Relaxed structures from a DFT study of the etch step (*O)3Si(OCH3) + HF(g) → (*O)3SiF + CH3OH(g) (HF replacing OCH3) on α-cristobalite SiO2(101) with 4.9 single silanols per nm²

They can include metastable forms, forms that only their symmetry keeps from distorting, and reference structures, such as a clean host or a free molecule. Many lattices were held, and may come from another functional. Learned potentials proposed many of the starting structures, and made any amorphous part.

A slab (1 C, 1 F, 19 H, 64 O and 32 Si atoms), relaxed in r2SCAN+rVV10 with the first 40 atoms held:
117
Lattice="12.8567 0 0 -2.0524 12.6918 0 0 0 25" pbc="T T F"
H 7.08 2.814 6
H 3.353 5.987 6
H -0.375 9.16 6
H 8.755 12.333 6
H 1.73 0.184 6.474
H 10.859 3.357 6.474
H 7.132 6.53 6.474
H 3.405 9.703 6.474
O 5.86 1.102 7.332
O 2.133 4.275 7.332
O 11.262 7.448 7.332
O 7.535 10.621 7.332
Si 6.589 2.542 7.355
Si 2.862 5.715 7.355
Si -0.866 8.888 7.355
Si 8.264 12.061 7.355
Si 2.254 0.295 7.843
O 9.267 0.518 7.774
Si 11.383 3.467 7.843
O 5.539 3.691 7.774
Si 7.656 6.64 7.843
O 1.812 6.864 7.774
Si 3.929 9.813 7.843
O 10.941 10.037 7.774
O 0 2.816 7.898
O 9.129 5.989 7.898
O 5.402 9.162 7.898
O 1.675 12.335 7.898
Si 5.232 0.017 8.345
O 2.383 1.84 8.29
Si 1.505 3.19 8.345
O 11.512 5.013 8.29
Si 10.634 6.363 8.345
O 7.785 8.186 8.29
Si 6.907 9.536 8.345
O 4.058 11.358 8.29
O 7.806 2.577 8.414
O 4.078 5.75 8.414
O 0.351 8.923 8.414
O 9.481 12.096 8.414
Si 9.11 1.723 8.843
Si 10.779 11.239 8.848
O 10.409 2.679 8.865
Si 5.377 4.891 8.856
O 6.68 5.847 8.866
Si 1.648 8.064 8.851
O 2.954 9.018 8.868
O -0.772 12.19 8.866
O 5.282 0.625 9.843
O 1.551 3.843 9.817
O 10.645 7.011 9.824
O 6.907 10.151 9.841
O 8.951 1.129 10.336
O 5.181 4.307 10.349
O 1.423 7.486 10.342
O 10.552 10.671 10.341
O 0.143 2.135 11.207
Si 4.624 0.359 11.289
Si 0.898 3.567 11.26
O 9.192 5.371 11.257
Si 10.001 6.772 11.283
O 5.493 8.5 11.335
Si 6.297 9.902 11.313
O 1.791 11.637 11.26
O 3.609 1.566 11.627
O -0.143 4.745 11.61
O 9.005 7.986 11.654
O 5.293 11.123 11.684
Si 9.478 1.389 11.843
Si 5.687 4.491 11.88
Si 1.939 7.644 11.868
Si -1.754 10.857 11.851
O 3.411 7.006 12.022
O -0.295 10.187 11.982
O 10.931 0.746 12.11
O 7.16 3.859 12.073
O 9.591 2.955 12.189
O -1.589 12.419 12.241
O 5.805 6.052 12.275
O 2.076 9.201 12.293
O 5.777 0.363 12.438
Si 12.486 1.104 12.353
O 2.066 3.582 12.38
Si 8.689 4.29 12.359
O 11.185 6.755 12.383
Si 4.932 7.404 12.401
O 7.479 9.949 12.412
Si 1.226 10.574 12.353
O 8.413 0.643 12.81
Si 3.374 2.708 12.754
O 4.655 3.691 12.839
Si -0.372 5.873 12.755
O 0.912 6.856 12.837
Si 8.816 9.115 12.806
Si 5.12 12.316 12.754
O 10.078 10.119 12.851
O -0.153 1.796 13.814
O 1.361 11.264 13.819
O 8.819 4.892 13.856
O 5.122 7.949 13.913
H 0.754 1.77 14.154
O 3.005 1.994 14.173
H 9.706 5.09 14.185
O -0.714 5.157 14.173
H 3.373 1.116 14.331
H -0.419 4.246 14.293
O 8.669 8.496 14.291
H 4.468 8.551 14.302
O 5.004 11.705 14.287
H 7.902 7.939 14.464
H 1.899 10.762 14.452
H 4.078 10.688 14.672
H 6.907 10.948 14.73
F 3.487 9.944 14.974
C 6.154 11.605 15.167
H 6.568 12.599 15.333
H 5.795 11.187 16.106

A slab (1 C, 1 F, 19 H, 64 O and 32 Si atoms), relaxed in r2SCAN+rVV10 with the first 40 atoms held:
117
Lattice="12.8567 0 0 -2.0524 12.6918 0 0 0 25" pbc="T T F"
H 7.08 2.814 6
H 3.353 5.987 6
H -0.375 9.16 6
H 8.755 12.333 6
H 1.73 0.184 6.474
H 10.859 3.357 6.474
H 7.132 6.53 6.474
H 3.405 9.703 6.474
O 5.86 1.102 7.332
O 2.133 4.275 7.332
O 11.262 7.448 7.332
O 7.535 10.621 7.332
Si 6.589 2.542 7.355
Si 2.862 5.715 7.355
Si -0.866 8.888 7.355
Si 8.264 12.061 7.355
Si 2.254 0.295 7.843
O 9.267 0.518 7.774
Si 11.383 3.467 7.843
O 5.539 3.691 7.774
Si 7.656 6.64 7.843
O 1.812 6.864 7.774
Si 3.929 9.813 7.843
O 10.941 10.037 7.774
O 0 2.816 7.898
O 9.129 5.989 7.898
O 5.402 9.162 7.898
O 1.675 12.335 7.898
Si 5.232 0.017 8.345
O 2.383 1.84 8.29
Si 1.505 3.19 8.345
O 11.512 5.013 8.29
Si 10.634 6.363 8.345
O 7.785 8.186 8.29
Si 6.907 9.536 8.345
O 4.058 11.358 8.29
O 7.806 2.577 8.414
O 4.078 5.75 8.414
O 0.351 8.923 8.414
O 9.481 12.096 8.414
Si 9.109 1.723 8.849
Si 10.779 11.239 8.847
O 10.411 2.677 8.865
Si 5.378 4.893 8.86
O 6.683 5.846 8.864
Si 1.643 8.063 8.85
O 2.952 9.014 8.869
O -0.771 12.191 8.867
O 5.266 0.632 9.837
O 1.547 3.838 9.819
O 10.696 7.013 9.814
O 6.911 10.125 9.858
O 1.367 7.487 10.331
O 10.554 10.669 10.34
O 8.94 1.161 10.356
O 5.199 4.333 10.367
O 0.159 2.105 11.207
O 9.225 5.325 11.18
Si 10.022 6.733 11.242
Si 4.626 0.364 11.29
Si 0.897 3.547 11.259
Si 6.301 9.871 11.336
O 1.81 11.629 11.275
O 5.498 8.474 11.354
O 3.592 1.553 11.635
O -0.164 4.71 11.613
O 9.003 7.937 11.574
O 5.317 11.105 11.709
Si 1.922 7.614 11.846
Si 9.455 1.386 11.876
Si 5.677 4.524 11.908
O 3.388 6.963 11.905
Si 11.099 10.84 11.853
O -0.291 10.188 11.989
O 10.921 0.759 12.113
O 7.165 3.926 12.12
O 9.563 2.948 12.269
Si 8.708 4.317 12.347
O 2.056 9.166 12.295
Si 1.24 10.554 12.347
O -1.62 12.394 12.275
O 5.8 0.398 12.406
Si 12.477 1.095 12.361
O 2.061 3.578 12.382
O 5.762 6.069 12.355
O 11.171 6.731 12.379
Si 4.856 7.417 12.423
O 7.486 9.877 12.448
Si -0.382 5.847 12.748
Si 8.831 9.035 12.749
O 8.408 0.616 12.836
Si 3.37 2.704 12.756
O 4.656 3.675 12.839
O 0.905 6.82 12.829
O 10.077 10.058 12.83
Si 5.105 12.299 12.766
O -0.153 1.8 13.815
O 8.941 5.06 13.786
O 1.398 11.26 13.81
O 4.703 8.048 13.878
H 9.841 4.991 14.141
H 8.774 7.283 14.133
H 0.757 1.768 14.15
O 2.993 2.005 14.181
O -0.757 5.136 14.166
O 8.696 8.249 14.177
F 4.925 11.701 14.217
H -0.406 4.25 14.319
H 3.421 1.165 14.384
H 1.7 10.7 14.53
H 5.408 8.213 14.562
H 7.339 8.485 15.314
O 6.463 8.523 15.739
H 6.641 10.609 15.779
C 6.34 9.774 16.417
H 5.29 9.901 16.68
H 6.941 9.775 17.332

A slab (1 C, 1 F, 19 H, 64 O and 32 Si atoms), relaxed in r2SCAN+rVV10 with the first 40 atoms held:
117
Lattice="12.8567 0 0 -2.0524 12.6918 0 0 0 25" pbc="T T F"
H 7.08 2.814 6
H 3.353 5.987 6
H -0.375 9.16 6
H 8.755 12.333 6
H 1.73 0.184 6.474
H 10.859 3.357 6.474
H 7.132 6.53 6.474
H 3.405 9.703 6.474
O 5.86 1.102 7.332
O 2.133 4.275 7.332
O 11.262 7.448 7.332
O 7.535 10.621 7.332
Si 6.589 2.542 7.355
Si 2.862 5.715 7.355
Si -0.866 8.888 7.355
Si 8.264 12.061 7.355
Si 2.254 0.295 7.843
O 9.267 0.518 7.774
Si 11.383 3.467 7.843
O 5.539 3.691 7.774
Si 7.656 6.64 7.843
O 1.812 6.864 7.774
Si 3.929 9.813 7.843
O 10.941 10.037 7.774
O 0 2.816 7.898
O 9.129 5.989 7.898
O 5.402 9.162 7.898
O 1.675 12.335 7.898
Si 5.232 0.017 8.345
O 2.383 1.84 8.29
Si 1.505 3.19 8.345
O 11.512 5.013 8.29
Si 10.634 6.363 8.345
O 7.785 8.186 8.29
Si 6.907 9.536 8.345
O 4.058 11.358 8.29
O 7.806 2.577 8.414
O 4.078 5.75 8.414
O 0.351 8.923 8.414
O 9.481 12.096 8.414
Si 9.11 1.722 8.846
Si 10.774 11.236 8.849
O 10.41 2.679 8.866
Si 5.379 4.891 8.85
O 6.679 5.851 8.865
Si 1.651 8.064 8.858
O 2.953 9.023 8.865
O -0.772 12.186 8.869
O 5.228 0.624 9.841
O 1.55 3.837 9.822
O 10.68 7.021 9.814
O 6.894 10.182 9.831
O 8.951 1.145 10.349
O 5.21 4.282 10.337
O 10.504 10.657 10.329
O 1.475 7.487 10.357
O 0.188 2.116 11.237
O 9.22 5.345 11.192
Si 4.61 0.421 11.316
Si 0.909 3.566 11.273
Si 10.012 6.756 11.251
O 5.475 8.548 11.307
Si 6.285 9.946 11.306
O 1.82 11.685 11.425
O -0.152 4.736 11.611
O 8.989 7.952 11.597
O 3.601 1.632 11.655
O 5.3 11.164 11.723
Si 11.086 10.808 11.831
Si 9.502 1.388 11.854
Si 5.718 4.515 11.858
Si 1.957 7.674 11.897
O -0.309 10.138 11.881
O 10.957 0.749 12.095
O 7.191 3.896 12.105
O 3.433 7.059 12.122
O 9.612 2.954 12.215
O 5.843 6.09 12.18
O -1.601 12.364 12.236
Si 8.732 4.303 12.339
O 2.059 9.23 12.311
O 5.832 0.516 12.383
Si 12.516 1.07 12.363
O 2.066 3.624 12.402
O 11.17 6.751 12.379
Si 4.976 7.438 12.388
O 7.485 9.963 12.391
Si 1.158 10.571 12.412
Si -0.372 5.879 12.742
O 8.462 0.634 12.84
Si 3.391 2.779 12.789
O 4.677 3.76 12.837
O 0.911 6.856 12.828
Si 8.784 9.071 12.75
O 10.075 10.039 12.838
Si 5.109 12.386 12.756
O -0.121 1.73 13.835
O 8.955 4.99 13.801
O 5.198 8.002 13.894
O 0.985 11.102 13.917
H 9.865 4.952 14.136
H 0.776 1.666 14.196
O 3.058 2.127 14.234
O -0.748 5.177 14.165
H 6.11 7.974 14.214
O 8.421 8.349 14.166
H 8.797 7.475 14.322
O 4.787 11.876 14.288
H -0.322 4.337 14.37
H 1.638 11.632 14.398
H 3.702 1.526 14.641
H 5.953 10.244 14.826
H 3.581 12.433 14.888
H 6.693 11.848 15.133
F 4.765 0.067 15.236
C 5.77 11.267 15.153
H 5.355 11.262 16.16

A slab (1 C, 1 F, 19 H, 64 O and 32 Si atoms), relaxed in r2SCAN+rVV10 with the first 40 atoms held:
117
Lattice="12.8567 0 0 -2.0524 12.6918 0 0 0 25" pbc="T T F"
H 7.08 2.814 6
H 3.353 5.987 6
H -0.375 9.16 6
H 8.755 12.333 6
H 1.73 0.184 6.474
H 10.859 3.357 6.474
H 7.132 6.53 6.474
H 3.405 9.703 6.474
O 5.86 1.102 7.332
O 2.133 4.275 7.332
O 11.262 7.448 7.332
O 7.535 10.621 7.332
Si 6.589 2.542 7.355
Si 2.862 5.715 7.355
Si -0.866 8.888 7.355
Si 8.264 12.061 7.355
Si 2.254 0.295 7.843
O 9.267 0.518 7.774
Si 11.383 3.467 7.843
O 5.539 3.691 7.774
Si 7.656 6.64 7.843
O 1.812 6.864 7.774
Si 3.929 9.813 7.843
O 10.941 10.037 7.774
O 0 2.816 7.898
O 9.129 5.989 7.898
O 5.402 9.162 7.898
O 1.675 12.335 7.898
Si 5.232 0.017 8.345
O 2.383 1.84 8.29
Si 1.505 3.19 8.345
O 11.512 5.013 8.29
Si 10.634 6.363 8.345
O 7.785 8.186 8.29
Si 6.907 9.536 8.345
O 4.058 11.358 8.29
O 7.806 2.577 8.414
O 4.078 5.75 8.414
O 0.351 8.923 8.414
O 9.481 12.096 8.414
Si 9.11 1.723 8.844
Si 10.775 11.237 8.849
O 10.409 2.68 8.865
Si 5.378 4.89 8.855
O 6.68 5.848 8.866
Si 1.65 8.067 8.86
O 2.956 9.019 8.865
O -0.773 12.187 8.868
O 5.282 0.623 9.843
O 1.533 3.832 9.823
O 10.668 7.011 9.819
O 6.901 10.164 9.835
O 8.943 1.144 10.341
O 5.189 4.294 10.346
O 10.509 10.665 10.334
O 1.456 7.527 10.372
O 0.118 2.128 11.228
O 9.18 5.348 11.198
O 1.757 11.627 11.217
Si 4.593 0.348 11.274
Si 0.88 3.56 11.267
Si 9.986 6.752 11.251
O 5.483 8.504 11.302
Si 6.269 9.917 11.297
O 3.578 1.562 11.593
O -0.155 4.749 11.615
O 8.972 7.958 11.593
O 5.272 11.135 11.676
Si 11.05 10.835 11.85
Si 9.442 1.391 11.86
Si 5.664 4.489 11.885
Si 1.921 7.703 11.919
O -0.343 10.178 11.955
O 10.894 0.752 12.139
O 7.149 3.896 12.123
O 3.394 7.089 12.137
O 9.563 2.956 12.226
Si 8.689 4.31 12.348
O 5.762 6.055 12.26
O -1.653 12.392 12.254
O 5.725 0.345 12.444
Si 12.453 1.095 12.371
O 2.05 3.576 12.384
O 11.139 6.743 12.384
Si 4.942 7.439 12.412
O 2.016 9.255 12.371
O 7.455 9.954 12.397
Si 1.157 10.625 12.354
Si 3.354 2.684 12.743
Si -0.396 5.883 12.749
O 8.362 0.646 12.805
O 4.634 3.672 12.83
O 0.872 6.879 12.839
Si 8.759 9.068 12.753
O 10.035 10.057 12.843
Si 5.073 12.308 12.768
O -0.166 1.776 13.833
O 8.918 5.003 13.807
O 1.183 11.43 13.757
O 5.144 8.054 13.898
O 2.999 1.941 14.148
H 9.826 4.961 14.143
H 3.257 1.011 14.222
H 0.746 1.745 14.162
O -0.767 5.171 14.167
H 6.045 8.039 14.247
O 8.411 8.343 14.169
H 8.755 7.452 14.307
O 4.945 11.713 14.294
H -0.37 4.312 14.351
H 1.755 11.135 14.497
H 6.456 10.383 14.832
H 3.731 11.262 15.046
H 6.879 12.114 14.962
C 6.093 11.373 15.104
F 2.974 10.977 15.59
H 5.763 11.375 16.142

A slab (1 C, 1 F, 19 H, 64 O and 32 Si atoms), relaxed in r2SCAN+rVV10 with the first 40 atoms held:
117
Lattice="12.8567 0 0 -2.0524 12.6918 0 0 0 25" pbc="T T F"
H 7.08 2.814 6
H 3.353 5.987 6
H -0.375 9.16 6
H 8.755 12.333 6
H 1.73 0.184 6.474
H 10.859 3.357 6.474
H 7.132 6.53 6.474
H 3.405 9.703 6.474
O 5.86 1.102 7.332
O 2.133 4.275 7.332
O 11.262 7.448 7.332
O 7.535 10.621 7.332
Si 6.589 2.542 7.355
Si 2.862 5.715 7.355
Si -0.866 8.888 7.355
Si 8.264 12.061 7.355
Si 2.254 0.295 7.843
O 9.267 0.518 7.774
Si 11.383 3.467 7.843
O 5.539 3.691 7.774
Si 7.656 6.64 7.843
O 1.812 6.864 7.774
Si 3.929 9.813 7.843
O 10.941 10.037 7.774
O 0 2.816 7.898
O 9.129 5.989 7.898
O 5.402 9.162 7.898
O 1.675 12.335 7.898
Si 5.232 0.017 8.345
O 2.383 1.84 8.29
Si 1.505 3.19 8.345
O 11.512 5.013 8.29
Si 10.634 6.363 8.345
O 7.785 8.186 8.29
Si 6.907 9.536 8.345
O 4.058 11.358 8.29
O 7.806 2.577 8.414
O 4.078 5.75 8.414
O 0.351 8.923 8.414
O 9.481 12.096 8.414
Si 9.11 1.723 8.845
Si 10.775 11.237 8.849
O 10.409 2.679 8.865
Si 5.378 4.89 8.855
O 6.68 5.847 8.865
Si 1.65 8.066 8.86
O 2.956 9.02 8.865
O -0.774 12.187 8.867
O 5.28 0.625 9.841
O 1.531 3.831 9.824
O 10.665 7.013 9.819
O 6.904 10.165 9.834
O 8.941 1.146 10.344
O 5.189 4.297 10.347
O 10.511 10.665 10.335
O 1.456 7.522 10.37
O 0.104 2.141 11.234
O 9.172 5.356 11.2
O 1.733 11.645 11.213
Si 4.585 0.357 11.271
Si 0.873 3.568 11.268
Si 9.98 6.759 11.25
O 5.473 8.513 11.296
Si 6.261 9.925 11.291
O 3.579 1.58 11.587
O -0.156 4.764 11.612
O 8.967 7.968 11.587
O 5.267 11.149 11.655
Si 9.432 1.396 11.864
Si 5.658 4.502 11.887
Si 1.918 7.709 11.916
Si 11.042 10.842 11.853
O -0.352 10.185 11.972
O 10.885 0.759 12.148
O 7.141 3.906 12.131
O 3.389 7.094 12.145
O 9.552 2.962 12.225
O 5.757 6.067 12.255
O -1.661 12.401 12.251
O 5.715 0.345 12.441
Si 12.444 1.103 12.376
O 2.04 3.581 12.389
Si 8.682 4.318 12.352
O 11.132 6.753 12.385
Si 4.937 7.452 12.413
O 2.014 9.265 12.351
O 7.44 9.958 12.4
Si 1.152 10.633 12.35
Si 3.35 2.695 12.743
Si -0.401 5.896 12.748
Si 8.748 9.074 12.75
O 8.35 0.653 12.81
O 4.624 3.689 12.833
O 0.865 6.894 12.84
O 10.02 10.069 12.843
Si 5.065 12.309 12.761
O -0.17 1.778 13.839
O 8.918 5.009 13.81
O 1.21 11.428 13.761
O 5.139 8.073 13.895
O 3.001 1.94 14.144
H 9.829 4.971 14.14
H 3.261 1.01 14.208
H 0.743 1.748 14.164
O -0.774 5.182 14.165
H 6.048 8.138 14.218
O 8.401 8.348 14.165
H 8.736 7.454 14.303
O 4.951 11.68 14.274
H -0.362 4.331 14.359
H 1.769 11.066 14.481
H 6.969 11.215 14.582
H 3.767 11.057 14.973
C 6.095 11.54 15.147
F 3.027 10.683 15.482
H 6.298 12.494 15.634
H 5.839 10.785 15.89

A slab (1 C, 1 F, 19 H, 64 O and 32 Si atoms), relaxed in r2SCAN+rVV10 with the first 40 atoms held:
117
Lattice="12.8567 0 0 -2.0524 12.6918 0 0 0 25" pbc="T T F"
H 7.08 2.814 6
H 3.353 5.987 6
H -0.375 9.16 6
H 8.755 12.333 6
H 1.73 0.184 6.474
H 10.859 3.357 6.474
H 7.132 6.53 6.474
H 3.405 9.703 6.474
O 5.86 1.102 7.332
O 2.133 4.275 7.332
O 11.262 7.448 7.332
O 7.535 10.621 7.332
Si 6.589 2.542 7.355
Si 2.862 5.715 7.355
Si -0.866 8.888 7.355
Si 8.264 12.061 7.355
Si 2.254 0.295 7.843
O 9.267 0.518 7.774
Si 11.383 3.467 7.843
O 5.539 3.691 7.774
Si 7.656 6.64 7.843
O 1.812 6.864 7.774
Si 3.929 9.813 7.843
O 10.941 10.037 7.774
O 0 2.816 7.898
O 9.129 5.989 7.898
O 5.402 9.162 7.898
O 1.675 12.335 7.898
Si 5.232 0.017 8.345
O 2.383 1.84 8.29
Si 1.505 3.19 8.345
O 11.512 5.013 8.29
Si 10.634 6.363 8.345
O 7.785 8.186 8.29
Si 6.907 9.536 8.345
O 4.058 11.358 8.29
O 7.806 2.577 8.414
O 4.078 5.75 8.414
O 0.351 8.923 8.414
O 9.481 12.096 8.414
Si 9.111 1.723 8.843
Si 10.778 11.238 8.848
O 10.409 2.68 8.865
Si 5.377 4.892 8.857
O 6.68 5.847 8.865
Si 1.646 8.064 8.851
O 2.954 9.016 8.868
O -0.772 12.19 8.866
O 5.282 0.617 9.847
O 1.551 3.839 9.818
O 10.653 7.014 9.821
O 6.912 10.143 9.844
O 8.951 1.138 10.34
O 1.404 7.487 10.339
O 10.547 10.67 10.338
O 5.185 4.314 10.354
O 0.144 2.123 11.205
O 9.198 5.354 11.227
Si 4.625 0.343 11.294
Si 0.899 3.556 11.26
Si 10.002 6.759 11.272
O 5.492 8.491 11.332
Si 6.303 9.888 11.316
O 1.791 11.621 11.256
O 3.61 1.549 11.635
O -0.147 4.731 11.612
O 8.998 7.965 11.646
O 5.304 11.114 11.684
Si 9.473 1.39 11.85
Si 11.095 10.851 11.849
Si 5.682 4.498 11.889
Si 1.926 7.636 11.862
O 3.398 6.995 11.991
O -0.303 10.179 11.975
O 10.927 0.748 12.116
O 7.16 3.877 12.088
O 9.583 2.954 12.213
O -1.595 12.411 12.247
O 5.788 6.055 12.299
O 2.064 9.189 12.302
O 5.775 0.339 12.447
Si 12.484 1.098 12.355
O 2.066 3.569 12.379
Si 8.693 4.299 12.354
O 11.179 6.74 12.379
Si 4.908 7.407 12.399
O 7.48 9.923 12.421
Si 1.216 10.565 12.352
O 8.407 0.638 12.809
Si 3.375 2.696 12.757
O 4.653 3.681 12.839
Si -0.378 5.86 12.753
O 0.906 6.841 12.835
Si 8.82 9.09 12.803
O 10.068 10.112 12.845
Si 5.123 12.3 12.761
O -0.152 1.794 13.814
O 8.849 4.949 13.832
O 1.34 11.262 13.815
O 5.051 7.97 13.906
H 0.755 1.764 14.155
O 3.007 1.987 14.178
O -0.73 5.143 14.17
H 9.749 5.067 14.167
H 3.367 1.105 14.332
H -0.415 4.241 14.3
O 8.701 8.45 14.282
H 4.381 8.559 14.286
O 5.014 11.687 14.292
H 8.161 7.661 14.393
H 1.888 10.772 14.45
H 4.046 10.709 14.695
H 6.57 10.44 14.915
H 6.94 12.19 14.921
F 3.44 9.981 15.003
C 6.18 11.438 15.124
H 5.851 11.508 16.16

A slab (1 F, 15 H, 63 O and 32 Si atoms), relaxed in r2SCAN+rVV10 with the first 40 atoms held:
111
Lattice="12.8567 0 0 -2.0524 12.6918 0 0 0 25" pbc="T T F"
H 7.08 2.814 6
H 3.353 5.987 6
H -0.375 9.16 6
H 8.755 12.333 6
H 1.73 0.184 6.474
H 10.859 3.357 6.474
H 7.132 6.53 6.474
H 3.405 9.703 6.474
O 5.86 1.102 7.332
O 2.133 4.275 7.332
O 11.262 7.448 7.332
O 7.535 10.621 7.332
Si 6.589 2.542 7.355
Si 2.862 5.715 7.355
Si -0.866 8.888 7.355
Si 8.264 12.061 7.355
Si 2.254 0.295 7.843
O 9.267 0.518 7.774
Si 11.383 3.467 7.843
O 5.539 3.691 7.774
Si 7.656 6.64 7.843
O 1.812 6.864 7.774
Si 3.929 9.813 7.843
O 10.941 10.037 7.774
O 0 2.816 7.898
O 9.129 5.989 7.898
O 5.402 9.162 7.898
O 1.675 12.335 7.898
Si 5.232 0.017 8.345
O 2.383 1.84 8.29
Si 1.505 3.19 8.345
O 11.512 5.013 8.29
Si 10.634 6.363 8.345
O 7.785 8.186 8.29
Si 6.907 9.536 8.345
O 4.058 11.358 8.29
O 7.806 2.577 8.414
O 4.078 5.75 8.414
O 0.351 8.923 8.414
O 9.481 12.096 8.414
Si 9.109 1.722 8.849
O 10.41 2.678 8.865
Si 5.378 4.891 8.854
O 6.68 5.848 8.865
Si 1.649 8.065 8.854
O 2.953 9.02 8.868
Si 10.777 11.238 8.851
O -0.772 12.189 8.867
O 5.26 0.631 9.838
O 1.54 3.836 9.821
O 10.675 7.015 9.816
O 6.903 10.163 9.836
O 5.191 4.302 10.347
O 10.544 10.668 10.343
O 8.939 1.156 10.352
O 1.437 7.497 10.352
O 0.142 2.121 11.223
O 9.197 5.345 11.192
Si 9.993 6.756 11.249
Si 4.604 0.391 11.288
Si 0.882 3.562 11.262
O 5.474 8.52 11.308
Si 6.275 9.925 11.303
O 1.761 11.668 11.286
O 3.585 1.6 11.615
O -0.168 4.74 11.602
O 8.977 7.96 11.586
O 5.276 11.147 11.669
Si 9.443 1.393 11.874
Si 5.678 4.515 11.88
Si 1.925 7.661 11.888
Si 11.063 10.838 11.867
O -0.323 10.193 12.012
O 10.905 0.764 12.127
O 7.155 3.907 12.115
O 3.397 7.04 12.081
O 9.563 2.959 12.246
O 5.788 6.08 12.249
Si 8.695 4.317 12.347
O 2.036 9.218 12.321
O -1.647 12.395 12.277
O 5.768 0.421 12.415
Si 12.461 1.102 12.372
O 2.044 3.605 12.387
O 11.149 6.748 12.38
Si 4.928 7.441 12.399
O 7.457 9.944 12.405
Si 1.199 10.597 12.364
Si -0.398 5.871 12.742
O 8.38 0.639 12.828
Si 3.36 2.736 12.751
O 4.639 3.719 12.835
O 0.881 6.858 12.832
Si 8.765 9.06 12.76
O 10.04 10.054 12.843
Si 5.079 12.321 12.756
O -0.162 1.804 13.825
O 8.911 5.033 13.799
O 1.353 11.321 13.818
O 5.03 8.043 13.896
H 0.747 1.769 14.161
O 2.996 2.024 14.171
H 9.812 4.985 14.152
O -0.761 5.153 14.159
H 8.672 7.376 14.23
H 5.902 8.255 14.248
O 8.458 8.316 14.169
F 4.912 11.691 14.192
H -0.408 4.267 14.309
H 3.426 1.184 14.366
H 1.6 10.767 14.563
